Relaxed point defects in BaZn2O3 (Immm)

Each is one defect in a periodic cell, named by the atoms that it adds and removes. Nearby atoms may have rearranged, and its site needn't be the most stable one. Unless it was free, the lattice is the bulk crystal's, which may come from another functional.

O in place of one Zn atom (Ba9O28Zn17, charge +1, atomic moments summing to 0.9 μB), loosely relaxed in r2SCAN:
54
Lattice="5.2967 6.4655 5.2348 -5.2967 6.4655 5.2348 5.2967 -6.4655 5.2348" pbc="T T T"
Ba 0.015 -0.001 0.334
Zn 1.826 -2.104 1.966
Zn 1.826 2.11 1.968
Zn -1.773 2.358 1.985
O 2.03 0.004 2.108
O 0.021 2.39 2.84
Ba 1.726 2.157 5.115
O 3.466 0.004 5.202
Ba -1.818 2.248 5.204
O 0.007 4.316 5.21
Ba 1.774 6.464 5.236
Ba 5.283 -2.159 5.274
Ba 5.29 2.167 5.278
O 3.51 4.326 5.293
Zn 3.492 0.002 7.187
Zn 7.133 0 7.227
Zn 3.529 4.121 7.225
Zn 0.018 4.329 7.17
Zn 0.021 8.606 7.171
O 0.008 2.007 7.331
O 3.478 -2.062 7.487
O 7.128 -2.098 7.475
O 3.478 2.066 7.488
O 7.133 2.093 7.472
O 0.039 6.467 7.487
O 3.671 6.445 7.987
O 5.325 4.075 8.075
O 5.321 0 8.207
O -1.686 4.211 8.215
O 1.772 4.318 8.162
O 1.777 8.611 8.162
O -1.685 8.724 8.217
O 1.765 0.002 8.329
Zn 5.338 -2.074 8.45
Zn -1.736 2.134 8.521
Zn 1.706 2.114 8.481
Zn 5.341 2.078 8.451
Zn -1.699 6.472 8.481
Zn 1.658 6.469 8.601
O 4.997 6.477 8.614
O 5.006 6.464 10.008
Ba 7.014 4.316 10.345
Ba 3.552 0 10.403
O 5.306 2.147 10.445
O 1.72 2.181 10.449
Ba 3.487 4.219 10.441
O 1.723 10.753 10.448
O 8.808 2.141 10.525
O 1.731 6.464 10.506
O 5.307 4.457 12.566
Zn 5.274 6.465 12.734
O 3.533 6.462 13.628
Zn 7.004 4.356 13.716
Zn 3.561 4.332 13.758

O in place of one Zn atom (Ba9O28Zn17, charge -1, atomic moments summing to 0.9 μB), loosely relaxed in r2SCAN:
54
Lattice="5.2967 6.4655 5.2348 -5.2967 6.4655 5.2348 5.2967 -6.4655 5.2348" pbc="T T T"
Ba 0.003 0.002 0.287
Zn 1.771 -2.068 1.983
Zn 1.771 2.072 1.983
O 1.978 0.002 2.098
O 0.02 2.347 2.871
Ba 1.792 2.229 5.147
O 3.55 -4.27 5.226
O 3.497 0 5.174
Ba -1.772 2.288 5.222
O 0.021 4.345 5.213
O 3.549 4.272 5.224
Ba 5.306 -2.164 5.262
O 0.194 -0.006 5.315
Ba 5.305 2.168 5.265
Zn 3.49 0.001 7.162
Zn 7.122 0.002 7.161
Zn 0.035 4.341 7.194
Zn 3.544 4.389 7.231
O 3.288 6.467 7.233
Zn 3.546 8.544 7.234
Zn 0.034 8.591 7.195
O 3.488 -2.079 7.44
Zn 0.005 0 7.416
O 0.017 2.104 7.389
O 3.487 2.079 7.44
O 7.13 -2.079 7.452
O 7.131 2.081 7.455
O 0.028 6.466 7.484
O 5.3 0 8.127
O 5.315 4.12 8.103
O 1.758 4.249 8.222
O -1.723 4.253 8.185
O -1.722 8.679 8.187
O 1.758 8.683 8.222
O 1.757 0 8.296
Zn 5.306 -2.113 8.426
Zn 5.304 2.115 8.425
Zn 1.751 -2.138 8.466
Zn -1.721 2.145 8.482
Zn 1.751 2.139 8.467
Zn -1.724 6.467 8.455
Zn 1.795 6.468 8.481
O 4.48 6.465 9.629
Ba 3.549 0.004 10.404
Ba 7.051 0.001 10.37
O 5.319 2.125 10.448
Ba 7.092 4.238 10.382
O 1.746 6.467 10.425
O 1.749 2.169 10.457
Ba 3.525 4.184 10.454
O 1.748 10.767 10.456
O 5.313 4.361 12.623
O 3.557 6.466 13.535
Zn 3.575 4.323 13.715

O in place of one Zn atom (Ba9O28Zn17, charge -3, atomic moments summing to 0.9 μB), relaxed in r2SCAN:
54
Lattice="5.2967 6.4655 5.2348 -5.2967 6.4655 5.2348 5.2967 -6.4655 5.2348" pbc="T T T"
Ba 0.053 0.04 0.24
Zn 1.842 -2.082 1.943
Zn 1.796 2.093 2.005
O 1.992 0.015 2.095
O 0.001 2.345 2.809
Ba 1.697 -2.028 5.083
O 3.536 -4.2 5.181
Ba 5.299 -2.167 5.243
O 3.543 0.002 5.193
Ba 1.779 2.115 5.202
O -3.447 4.249 5.234
O 0 4.285 5.204
Ba 5.342 2.217 5.315
O 3.565 4.273 5.262
O 0.252 0.035 5.55
O 3.22 6.571 6.915
Zn 3.47 -0.018 7.189
Zn 7.084 -0.018 7.203
Zn 0.046 4.315 7.185
Zn 0.072 8.607 7.213
Zn 3.508 8.588 7.161
Zn 3.588 4.579 7.285
O 3.462 -2.092 7.393
Zn 0.09 0 7.412
O 7.148 -2.074 7.526
O 3.482 2.018 7.456
O 7.143 2.013 7.513
O 0.045 2.228 7.53
O 0.054 6.478 7.453
O 5.365 4.073 7.974
O 5.256 -0.039 8.179
O -1.727 4.32 8.198
O 1.805 4.299 8.212
O -1.729 8.642 8.24
O 1.807 8.628 8.284
Zn 5.273 -2.155 8.436
O 1.78 -0.015 8.435
Zn 5.274 2.131 8.441
Zn 1.796 -2.185 8.507
Zn -1.719 2.168 8.477
Zn 1.809 2.201 8.514
Zn -1.689 6.494 8.464
Zn 1.83 6.472 8.504
O 3.82 6.279 8.943
Ba 7.019 -0.008 10.269
Ba 3.561 -0.005 10.438
O 5.292 2.171 10.444
Ba 3.647 8.404 10.4
O 1.819 2.234 10.489
Ba 3.583 4.369 10.535
O 1.542 6.464 10.52
O 5.341 4.223 12.745
O 3.622 6.442 13.537
Zn 3.601 4.304 13.779

Ba in place of one O atom (Ba10O26Zn18, charge +2), loosely relaxed in r2SCAN:
54
Lattice="5.2967 6.4655 5.2348 -5.2967 6.4655 5.2348 5.2967 -6.4655 5.2348" pbc="T T T"
O 1.747 0.295 1.845
Zn 1.895 2.151 2.52
O -0.094 2.155 2.983
Zn 0.022 0.012 3.19
O 3.675 -4.311 5.233
Ba 1.771 -2.151 5.233
Ba 5.148 -1.434 5.233
O 0.037 -0.012 5.235
O 3.312 0.139 5.234
Ba -1.695 2.154 5.233
Ba 1.682 2.153 5.236
Ba 5.278 2.152 5.235
O 3.313 4.17 5.234
O 0.038 4.32 5.234
Ba 5.148 5.75 5.231
Ba -1.634 6.256 5.232
Ba 1.771 6.461 5.233
O 7.044 -2.457 7.08
Zn 7.124 0.122 7.214
Zn 7.125 4.19 7.213
Zn 0.04 8.62 7.173
Zn 3.516 8.619 7.188
Zn 0.019 0.013 7.278
Zn 3.451 0.043 7.293
Zn 0.02 4.297 7.278
Zn 3.449 4.266 7.293
O 3.734 2.153 7.392
O 3.48 -2.023 7.458
O -0.098 2.154 7.478
O 3.479 6.333 7.46
O 7.089 2.155 7.576
O 0.076 6.357 7.589
Zn 1.889 2.155 7.957
O 5.375 -0.111 8.112
O 5.374 4.418 8.11
O 1.792 8.62 8.128
O -1.817 4.441 8.245
O -1.556 8.621 8.317
Zn 5.319 -2.17 8.425
Zn -1.846 6.509 8.41
Zn 5.335 2.157 8.53
Zn 1.826 6.586 8.49
O 1.738 0.295 8.62
O 1.737 4.013 8.622
Ba 0.844 2.148 10.478
O 5.221 2.155 10.469
Ba 3.661 4.519 10.469
O 1.854 6.582 10.47
O 1.853 10.659 10.468
O 5.374 4.418 12.824
O 3.479 6.331 13.48
Zn 3.451 4.265 13.644
Zn 7.124 4.188 13.723
Zn 3.518 8.623 13.749

Ba in place of one O atom (Ba10O26Zn18, charge +4), loosely relaxed in r2SCAN:
54
Lattice="5.2967 6.4655 5.2348 -5.2967 6.4655 5.2348 5.2967 -6.4655 5.2348" pbc="T T T"
O 0.057 1.845 2.802
Ba 1.767 -0.017 3.36
O 3.538 -4.295 5.195
O 3.637 -0.015 5.196
O -0.007 4.273 5.196
O 3.537 4.272 5.196
Ba 5.308 -2.279 5.258
Ba -1.777 2.256 5.251
Ba 5.307 2.257 5.252
O -3.531 4.421 5.272
Ba 1.765 2.395 5.432
Zn 7.062 -4.02 7.145
Zn 7.061 -0.006 7.124
Zn 7.062 3.995 7.144
Zn 3.546 -0.008 7.172
Zn 0.013 4.278 7.194
Zn 3.516 4.279 7.193
O 0.218 6.445 7.246
O 3.312 6.449 7.245
Zn 0.008 8.627 7.196
Zn 3.522 8.626 7.195
O 3.569 -2.222 7.515
O 7.062 -2.137 7.548
O 7.06 2.112 7.542
O -0.035 2.19 7.503
O 3.566 2.191 7.503
O 5.35 4.575 8.047
O -1.822 8.311 8.037
O 1.767 -0.016 8.095
O -1.82 4.571 8.05
O 5.293 -0.008 8.155
O 1.765 4.23 8.227
O 1.764 8.671 8.22
Zn 1.765 -2.129 8.525
Zn 5.27 -2.051 8.495
Zn 5.267 2.047 8.492
Zn 1.766 2.103 8.517
Zn 1.765 6.45 8.482
Zn -0.888 6.449 8.708
Zn 4.42 6.448 8.707
Ba 7.065 -0.005 10.344
Ba 3.599 -0.008 10.445
Ba 10.521 -0.009 10.443
O 5.288 2.171 10.431
O 1.765 6.453 10.41
O 5.189 6.451 10.431
O 1.765 2.028 10.502
Ba 3.517 4.188 10.491
Ba 7.062 4.051 10.679
Zn 5.283 6.457 12.407
O 5.257 4.245 12.748
O 3.532 6.458 13.387
Zn 3.557 4.417 13.73
Zn 3.559 8.514 13.726

Ba in place of one O atom (Ba10O26Zn18, charge +3, atomic moments summing to 0.6 μB), loosely relaxed in r2SCAN:
54
Lattice="5.2967 6.4655 5.2348 -5.2967 6.4655 5.2348 5.2967 -6.4655 5.2348" pbc="T T T"
O 1.752 0.279 1.907
Zn -1.76 2.154 1.957
Zn 1.903 2.151 2.497
O -0.067 2.154 2.993
Zn 0.017 0 3.197
O 3.708 -4.312 5.233
Ba 5.146 -1.43 5.232
O 0.039 -0.024 5.234
O 3.299 0.127 5.234
Ba -1.705 2.157 5.233
Ba 1.666 2.155 5.238
Ba 5.287 2.156 5.235
O 3.302 4.185 5.235
O 0.041 4.332 5.234
Ba 5.154 5.75 5.231
Ba -1.646 6.262 5.233
O 7.049 -2.443 7.138
Zn 7.122 0.128 7.215
Zn 7.123 4.184 7.214
Zn 0.026 8.62 7.176
Zn 0.016 0.001 7.271
Zn 3.455 0.031 7.286
Zn 0.017 4.309 7.27
Zn 3.453 4.279 7.287
O 3.716 2.153 7.376
O 3.488 -2.039 7.466
O -0.069 2.154 7.473
O 3.488 6.349 7.468
O 7.092 2.155 7.599
O 0.065 6.368 7.605
Zn 1.899 2.154 7.978
O 5.363 -0.099 8.098
O 5.362 4.405 8.097
O 1.796 8.62 8.104
O -1.809 4.426 8.235
O -1.577 8.62 8.331
Zn 5.315 -2.158 8.432
Zn -1.842 6.496 8.418
Zn -1.759 2.158 8.51
Zn 5.321 2.157 8.527
Zn 1.826 6.592 8.488
O 1.749 0.28 8.561
O 1.748 4.027 8.564
Ba 7.06 0.029 10.468
Ba 0.853 2.141 10.475
O 5.174 2.155 10.469
Ba 7.065 4.281 10.467
Ba 3.648 4.51 10.468
O 1.854 6.579 10.469
O 1.853 10.662 10.468
O 5.362 4.407 12.839
O 3.487 6.345 13.469
Zn 7.124 4.182 13.722
Zn 3.453 4.277 13.651

Zn in place of one O atom (Ba9O26Zn19, charge +2), relaxed in r2SCAN:
54
Lattice="5.2967 6.4655 5.2348 -5.2967 6.4655 5.2348 5.2967 -6.4655 5.2348" pbc="T T T"
Zn 1.766 2.285 1.97
Zn 1.765 -0.134 2.57
O -0.018 2.064 2.938
O 3.506 -4.273 5.217
Ba 5.307 -2.222 5.248
Ba -1.774 2.195 5.244
Ba 5.302 2.195 5.244
O 0.012 4.263 5.221
O 3.519 4.262 5.222
O -3.533 4.389 5.248
Ba 1.772 6.44 5.215
Ba 1.766 -2.142 5.267
O 3.609 0 5.259
Ba 1.766 2.134 5.27
Zn 3.561 -0.013 7.216
Zn 7.062 -0.036 7.185
Zn 7.063 4.038 7.15
Zn 0.027 4.276 7.193
Zn 3.504 4.279 7.194
Zn 0.051 8.658 7.186
Zn 3.479 8.656 7.186
O 0.121 6.456 7.399
O 3.408 6.457 7.401
O 3.547 -2.162 7.504
O 7.062 -2.193 7.5
O 7.061 2.121 7.509
O -0.043 2.173 7.523
O 3.575 2.174 7.523
O -1.818 4.459 8.137
O 5.351 4.468 8.136
O 1.767 0.013 8.156
O 5.32 -0.021 8.218
O 1.765 4.252 8.248
O -1.747 8.534 8.173
O 1.765 8.66 8.257
Zn 5.29 -2.156 8.5
Zn 1.765 -2.141 8.49
Zn 1.766 2.139 8.498
Zn 5.297 2.092 8.51
Zn 1.764 6.451 8.521
Zn -1.339 6.505 8.623
Zn 4.866 6.506 8.626
Ba 3.594 -0.008 10.396
O 1.765 2.066 10.498
O 5.321 2.19 10.451
Ba 3.519 4.246 10.481
O 1.763 6.45 10.467
O 5.214 6.467 10.495
Zn 5.268 6.454 12.452
O 5.28 4.305 12.738
O 3.507 6.446 13.451
Zn 3.538 4.311 13.736
Zn 3.53 8.561 13.745
Ba 5.226 6.459 15.627

Zn in place of one O atom (Ba9O26Zn19, charge +4), loosely relaxed in r2SCAN:
54
Lattice="5.2967 6.4655 5.2348 -5.2967 6.4655 5.2348 5.2967 -6.4655 5.2348" pbc="T T T"
O 0.533 1.435 2.793
Zn 1.526 -0.107 2.883
O 3.487 -4.194 5.185
O 0.086 4.192 5.185
O 3.552 4.28 5.225
O -3.608 4.415 5.215
O 3.618 -0.097 5.269
O -0.065 0.083 5.253
Ba 1.825 2.12 5.268
Ba -1.811 2.296 5.306
Ba -1.703 6.371 5.273
Zn 6.815 4.028 7.072
Zn 0.282 4.274 7.144
Zn 3.293 8.654 7.134
Zn 7.092 -0.055 7.152
Zn 3.567 0.009 7.204
Zn 3.562 4.227 7.167
Zn 0.04 8.69 7.169
O 3.324 6.666 7.331
O 0.138 6.242 7.391
O 7.086 -2.209 7.529
O 3.636 2.164 7.507
O 3.62 -2.376 7.624
O 7.051 2.182 7.561
O -0.089 2.403 7.644
O -2.432 5.115 7.968
O 1.767 0.014 8.068
O 5.294 4.721 8.121
O 5.328 -0.054 8.174
O -1.691 8.421 8.168
O 1.933 4.261 8.277
O 1.648 8.65 8.295
Zn 5.345 -2.063 8.505
Zn 5.291 1.964 8.55
Zn 1.822 2.11 8.497
Zn 1.738 6.456 8.53
Zn -1.258 6.525 8.656
Zn 4.514 6.511 8.752
Ba 7.077 -0.033 10.426
Ba 10.515 0.061 10.467
O 1.852 2.019 10.467
O 5.33 2.14 10.462
Ba 0.059 4.214 10.477
Ba 3.558 4.211 10.455
Ba 7.049 4.303 10.498
O 1.822 6.456 10.462
Ba 0.004 8.608 10.462
Zn 1.993 2.349 12.35
Zn 5.265 6.391 12.426
O 5.26 4.31 12.698
O 3.531 6.47 13.427
Zn 7.029 4.324 13.73
Zn 3.577 4.357 13.763
Zn 3.501 8.477 13.753

Zn in place of one O atom (Ba9O26Zn19, charge -2), loosely relaxed in r2SCAN:
54
Lattice="5.2967 6.4655 5.2348 -5.2967 6.4655 5.2348 5.2967 -6.4655 5.2348" pbc="T T T"
Zn 1.76 2.153 2.053
O 1.78 -0.231 2.339
Zn 0.013 0.016 3.265
O 0.11 2.153 3.284
Ba 5.299 -1.683 5.236
O 3.463 0.041 5.235
Ba -1.735 2.154 5.232
Ba 1.791 2.156 5.235
O -3.433 4.235 5.235
O 3.462 4.267 5.233
O -0.081 4.389 5.234
Ba -1.778 6.44 5.232
Ba 1.731 6.435 5.231
Zn 4.072 -4.312 6.791
Zn 0.015 0.017 7.203
Zn 3.499 0.011 7.236
O 0.105 2.155 7.183
Zn 0.009 4.297 7.202
Zn 3.504 4.302 7.233
Zn -0.045 8.62 7.197
Zn 7.154 0.151 7.284
Zn 7.155 4.157 7.284
O 3.63 -2.256 7.404
O 3.472 2.154 7.424
O 6.906 2.153 7.393
O 3.63 6.56 7.405
O -0.064 6.494 7.505
O 7.075 -1.926 7.574
O 1.778 -0.229 8.136
O 1.78 4.532 8.132
O 5.23 0.029 8.197
O 5.232 4.278 8.198
O -1.665 4.211 8.3
O -1.823 8.619 8.281
O 1.608 8.618 8.312
Zn 1.754 2.172 8.415
Zn 1.856 6.615 8.418
Zn 5.307 -2.172 8.5
Zn 5.25 2.154 8.506
Zn -1.794 6.473 8.469
Zn -1.223 2.155 8.911
Zn 0.823 2.16 10.47
O 5.064 2.153 10.469
O 8.131 2.153 10.468
Ba 3.523 4.336 10.469
Ba 7.028 4.336 10.468
O 5.219 6.385 10.469
O 1.862 6.537 10.469
Ba 0.013 8.623 10.468
Ba 0.006 12.45 10.468
O 5.233 4.276 12.737
O 3.634 6.56 13.531
Zn 7.153 4.158 13.654
Zn 3.503 4.302 13.702

Zn in place of one O atom (Ba9O26Zn19, charge -4), loosely relaxed in r2SCAN:
54
Lattice="5.2967 6.4655 5.2348 -5.2967 6.4655 5.2348 5.2967 -6.4655 5.2348" pbc="T T T"
Zn 1.786 2.197 1.902
Zn 1.761 -0.008 2.457
O -0.349 2.375 3.213
Ba 1.769 -2.05 5.039
Ba 1.763 2.064 5.054
O 3.78 -0.003 5.245
Ba 5.309 -2.207 5.269
Ba -1.787 2.202 5.308
Ba 5.313 2.205 5.293
O 0.008 4.37 5.271
O 3.53 4.377 5.267
Ba 1.766 6.464 5.293
Zn 7.056 4.257 7.143
Zn 3.561 -0.004 7.172
Zn 7.056 -0.008 7.224
Zn 0.051 4.289 7.217
Zn 3.479 4.293 7.213
Zn 0.057 8.649 7.209
Zn 3.461 8.652 7.21
O 3.491 -2.062 7.328
O 0.048 2.046 7.347
O 3.486 2.052 7.33
O 0.157 6.461 7.415
O 3.363 6.463 7.411
O 7.057 -2.251 7.525
O 7.057 2.231 7.53
O 1.771 -0.007 8.192
O 5.361 -0.01 8.267
O 1.765 4.305 8.252
O 1.758 8.622 8.259
Zn 1.769 -2.154 8.361
Zn 1.773 2.15 8.364
O -1.46 4.065 8.417
O 4.984 4.071 8.42
O -1.443 8.852 8.43
Zn 5.233 -2.137 8.511
Zn -1.709 2.117 8.513
Zn 5.231 2.119 8.51
Zn -1.477 6.495 8.501
Zn 4.996 6.519 8.493
Zn 1.762 6.467 8.554
O 1.78 2.184 10.298
O 1.771 10.739 10.296
Ba 0.028 -0.001 10.4
Ba 3.499 -0.004 10.395
O 5.301 2.088 10.503
O 8.828 2.084 10.504
Ba 3.517 4.265 10.509
O 1.767 6.459 10.514
O 5.068 6.465 10.476
Zn 5.274 6.464 12.408
O 5.339 4.411 12.571
O 3.461 6.459 13.495
Zn 3.59 4.34 13.744

Zn in place of one O atom (Ba9O26Zn19, charge +3, atomic moments summing to 0.8 μB), loosely relaxed in r2SCAN:
54
Lattice="5.2967 6.4655 5.2348 -5.2967 6.4655 5.2348 5.2967 -6.4655 5.2348" pbc="T T T"
Zn 1.765 2.212 1.986
Zn 1.767 -0.34 2.701
O -0.027 2.068 2.922
O -0.007 4.259 5.224
O 3.538 4.258 5.226
O -3.531 4.397 5.215
Ba 1.766 6.402 5.211
O 3.582 0.02 5.252
Ba -1.773 2.18 5.259
Ba 1.763 2.169 5.314
Ba 5.306 2.184 5.262
Zn 7.063 3.917 7.055
Zn 7.063 -0.103 7.173
Zn 3.547 -0.042 7.205
Zn 0.015 4.312 7.2
Zn 3.508 4.312 7.201
Zn 3.454 8.648 7.17
Zn 0.08 8.65 7.171
O 0.137 6.438 7.39
O 3.393 6.432 7.391
O 3.529 -2.172 7.502
O 7.062 -2.228 7.5
O 7.062 2.088 7.555
O -0.117 2.284 7.566
O 3.648 2.287 7.567
O -2.013 4.758 8.036
O 5.549 4.762 8.036
O 1.766 0.092 8.105
O 5.301 -0.053 8.193
O -1.738 8.536 8.157
O 1.76 4.243 8.257
O 1.767 8.634 8.26
Zn 5.284 -2.176 8.502
Zn 5.314 1.975 8.538
Zn 1.765 2.158 8.512
Zn 1.765 6.44 8.53
Zn -1.296 6.61 8.633
Zn 4.826 6.608 8.635
Ba 3.578 -0.015 10.418
O 5.334 2.195 10.447
O 8.79 2.196 10.446
O 1.766 2.049 10.515
Ba 0.014 4.222 10.477
Ba 3.514 4.227 10.473
Ba 7.06 4.278 10.524
O 1.763 6.444 10.469
O 5.244 6.484 10.488
Zn 5.28 6.428 12.438
O 5.297 4.295 12.738
O 3.526 6.412 13.429
Zn 3.541 4.29 13.738
Zn 7.062 4.293 13.727
Zn 3.514 8.441 13.772
Ba 5.251 6.452 15.656

Zn in place of one O atom (Ba9O26Zn19, charge +1, atomic moments summing to 0.5 μB), relaxed in r2SCAN:
54
Lattice="5.2967 6.4655 5.2348 -5.2967 6.4655 5.2348 5.2967 -6.4655 5.2348" pbc="T T T"
Zn 1.763 2.299 1.924
Zn 1.787 -0.036 2.56
O -0.01 2.097 2.927
O 3.502 -4.266 5.219
Ba 1.756 -2.078 5.23
Ba 1.755 2.059 5.236
Ba -1.778 2.195 5.239
Ba 5.31 2.197 5.248
O 3.504 4.248 5.222
O -3.538 4.34 5.218
O 0.021 4.256 5.219
Ba 1.766 6.452 5.227
O 3.698 -0.004 5.297
Zn 3.58 -0.013 7.238
Zn 7.071 -0.021 7.179
Zn 7.06 4.115 7.15
Zn 0.033 4.267 7.185
Zn 3.496 4.259 7.189
Zn 0.042 8.649 7.183
Zn 3.488 8.653 7.185
O 0.111 6.459 7.409
O 3.454 6.458 7.429
O 3.548 -2.157 7.506
O 7.07 -2.188 7.487
O 3.556 2.147 7.513
O -0.038 2.167 7.52
O 7.071 2.157 7.494
O 1.758 -0.003 8.146
O 5.349 -0.013 8.232
O 1.765 4.273 8.234
O -1.785 4.423 8.161
O 5.306 4.372 8.151
O -1.765 8.52 8.173
O 1.766 8.641 8.239
Zn 1.762 -2.151 8.478
Zn 5.3 -2.157 8.5
Zn 1.762 2.133 8.479
Zn 5.302 2.12 8.502
Zn 1.779 6.454 8.513
Zn -1.347 6.473 8.646
Zn 4.939 6.472 8.652
Ba 3.575 -0.009 10.391
O 1.758 2.11 10.454
O 5.32 2.193 10.452
Ba 0.009 4.247 10.477
Ba 3.52 4.25 10.468
O 1.755 6.454 10.463
O 5.084 6.46 10.556
Zn 5.239 6.452 12.484
O 5.267 4.291 12.748
O 3.485 6.452 13.491
Zn 3.525 4.307 13.742
Zn 3.524 8.584 13.744
Ba 5.256 6.456 15.657

Zn in place of one O atom (Ba9O26Zn19, charge -1, atomic moments summing to 0.5 μB), loosely relaxed in r2SCAN:
54
Lattice="5.2967 6.4655 5.2348 -5.2967 6.4655 5.2348 5.2967 -6.4655 5.2348" pbc="T T T"
Zn -1.564 2.153 1.916
Zn 1.743 2.151 2.154
O 1.757 -0.196 2.332
O 0.018 2.154 3.246
Zn 0.02 -0.021 3.277
Ba 5.233 -1.828 5.235
O 3.447 -0.004 5.235
Ba 1.758 2.156 5.236
Ba 5.287 2.153 5.232
O 3.449 4.312 5.231
O -0.039 4.415 5.234
Ba 5.233 6.135 5.232
Ba -1.754 6.412 5.231
Zn 0.022 -0.02 7.193
Zn 3.491 0.003 7.22
O 0.016 2.155 7.224
Zn 0.014 4.336 7.191
Zn 3.5 4.311 7.215
Zn -0.06 8.618 7.218
Zn 7.104 0.09 7.253
O 3.481 2.155 7.34
Zn 7.104 4.217 7.254
O 3.614 -2.185 7.462
O 3.615 6.491 7.464
O -0.052 6.552 7.513
O 7.053 -1.962 7.567
O 7.107 2.153 7.557
O 1.755 -0.197 8.143
O 1.757 4.5 8.13
O 1.808 8.618 8.147
O 5.244 0.087 8.189
O 5.246 4.221 8.192
O -1.683 4.282 8.242
Zn 1.738 2.177 8.318
Zn 1.808 6.555 8.449
O -1.816 8.619 8.367
Zn 5.314 -2.135 8.51
Zn -1.568 2.153 8.55
Zn 5.237 2.154 8.484
Zn -1.802 6.463 8.486
Ba 7.057 0.063 10.468
Zn 1.243 2.157 10.472
O 5.192 2.152 10.468
O 8.621 2.153 10.468
Ba 7.056 4.244 10.47
Ba 3.544 4.364 10.469
O 5.262 6.36 10.47
O 1.782 6.538 10.468
Ba 3.531 8.619 10.469
O 1.781 10.697 10.47
O 5.245 4.218 12.744
O 3.616 6.49 13.474
Zn 7.104 4.216 13.685
Zn 3.497 4.311 13.717

Zn in place of one O atom (Ba9O26Zn19, charge -3, atomic moments summing to 0.6 μB), relaxed in r2SCAN:
54
Lattice="5.2967 6.4655 5.2348 -5.2967 6.4655 5.2348 5.2967 -6.4655 5.2348" pbc="T T T"
Zn 1.813 2.209 1.93
Zn 1.758 -0.005 2.427
O -0.354 2.379 3.197
Ba 1.763 -2.061 5.044
Ba 1.759 2.079 5.061
O 3.728 -0.005 5.211
Ba 5.3 -2.207 5.273
Ba -1.78 2.202 5.314
Ba 5.3 2.199 5.292
O 0.021 4.35 5.266
O 3.517 4.359 5.264
Ba 1.76 6.463 5.259
Zn 0.008 -0.003 7.17
Zn 3.526 -0.007 7.159
Zn 7.061 -0.013 7.224
Zn 7.056 4.243 7.183
Zn 0.062 4.287 7.214
Zn 3.473 4.295 7.211
Zn 0.064 8.653 7.205
Zn 3.449 8.66 7.208
O 3.477 -2.046 7.339
O 3.474 2.029 7.337
O 0.058 2.032 7.36
O 0.169 6.461 7.423
O 3.359 6.464 7.423
O 7.06 -2.237 7.528
O 7.061 2.208 7.533
O 1.768 -0.012 8.246
O 5.347 -0.013 8.23
O 1.768 4.28 8.255
O 1.755 8.649 8.264
Zn 1.765 -2.147 8.405
Zn 1.775 2.141 8.4
O -1.466 4.061 8.387
O 4.999 4.054 8.379
O -1.452 8.857 8.404
Zn 5.227 -2.132 8.502
Zn -1.702 2.109 8.509
Zn 5.226 2.103 8.502
Zn -1.48 6.496 8.47
Zn 5.005 6.548 8.479
Zn 1.764 6.471 8.56
O 1.786 2.201 10.348
Ba 0.004 0.004 10.407
Ba 3.53 -0.012 10.394
O 1.761 10.722 10.357
O 5.31 2.107 10.498
O 8.812 2.103 10.501
Ba 3.536 4.277 10.499
O 1.763 6.459 10.511
O 5.1 6.468 10.459
O 5.35 4.422 12.578
O 3.477 6.458 13.471
Zn 3.601 4.349 13.738
